Relaxed crystal structures

GeC (F-43m), relaxed in r2SCAN+rVV10:
{"group": "F-43m", "cell": {"a": 4.559}, "sites": [["Ge", "4a", 0, 0, 0], ["C", "4c", 0.25, 0.25, 0.25]]}

GeSi3C4 (P-43m), relaxed in r2SCAN+rVV10:
{"group": "P-43m", "cell": {"a": 4.403}, "sites": [["Ge", "1a", 0, 0, 0], ["Si", "3c", 0, 0.5, 0.5], ["C", "4e", 0.2568, 0.2568, 0.2568]]}

GeSi3H2Br2 (Pm), relaxed in r2SCAN+rVV10:
{"group": "Pm", "cell": {"a": 6.782, "b": 3.917, "c": 6.6, "beta": 90}, "sites": [["Si", "1a", 0.997, 0, 0.5], ["Si", "1b", 0.5021, 0.5, 0.4996], ["Ge", "1a", 0.3328, 0, 0.3884], ["Si", "1b", 0.833, 0.5, 0.3925], ["Br", "1a", 0.9989, 0, 0.8393], ["Br", "1b", 0.5004, 0.5, 0.8387], ["H", "1a", 0.3329, 0, 0.1559], ["H", "1b", 0.8329, 0.5, 0.1662]]}

BaGeN2 (Cmce), relaxed in r2SCAN+rVV10:
{"group": "Cmce", "cell": {"a": 5.789, "b": 11.771, "c": 7.687}, "sites": [["Ba", "8f", 0, 0.3282, 0.0712], ["Ge", "8f", 0, 0.0554, 0.1456], ["N", "8f", 0, 0.1013, 0.9067], ["N", "8e", 0.25, 0.1233, 0.25]]}

GeSi5 (C2), relaxed in r2SCAN+rVV10:
{"group": "C2", "cell": {"a": 5.499, "b": 9.457, "c": 5.109, "beta": 90.28}, "sites": [["Ge", "2a", 0, 0, 0], ["Si", "2b", 0, 0.5388, 0.5], ["Si", "4c", 0.1475, 0.3855, 0.1691], ["Si", "4c", 0.152, 0.1546, 0.3374]]}

Al7Ge2P7 (R3m), relaxed in r2SCAN+rVV10:
{"group": "R3m", "cell": {"a": 7.785, "c": 19.013}, "sites": [["Ge", "3a", 0, 0, 0.999], ["Ge", "3a", 0, 0, 0.1249], ["Al", "3a", 0, 0, 0.4914], ["Al", "9b", 0.5014, 0.4986, -0.0068], ["Al", "9b", 0.4956, 0.5044, 0.4921], ["P", "3a", 0, 0, 0.6167], ["P", "9b", 0.5, 0.5, 0.1173], ["P", "9b", 0.4973, 0.5027, 0.6178]]}

CuGe2N3 (Cmc21), relaxed in r2SCAN+rVV10:
{"group": "Cmc2_1", "cell": {"a": 9.478, "b": 5.469, "c": 5.149}, "sites": [["Cu", "4a", 0, 0.3392, 0.015], ["Ge", "8b", 0.1645, 0.8337, 0.0059], ["N", "8b", 0.1857, 0.8507, 0.3686], ["N", "4a", 0, 0.3025, 0.4045]]}

GeSi4C5 (I-4), relaxed in r2SCAN+rVV10:
{"group": "I-4", "cell": {"a": 6.945, "c": 4.394}, "sites": [["Ge", "2a", 0, 0, 0], ["Si", "8g", 0.4006, 0.1983, 0.0007], ["C", "8g", 0.2063, 0.104, 0.2603], ["C", "2c", 0, 0.5, 0.25]]}

Na2GeSe3 (Cmc21), relaxed in r2SCAN+rVV10:
{"group": "Cmc2_1", "cell": {"a": 13.732, "b": 8.118, "c": 6.093}, "sites": [["Na", "8b", 0.1642, 0.3463, 0.04], ["Ge", "4a", 0, 0.1624, 0.604], ["Se", "8b", 0.1437, 0.2984, 0.5275], ["Se", "4a", 0, 0.1224, 0.9967]]}
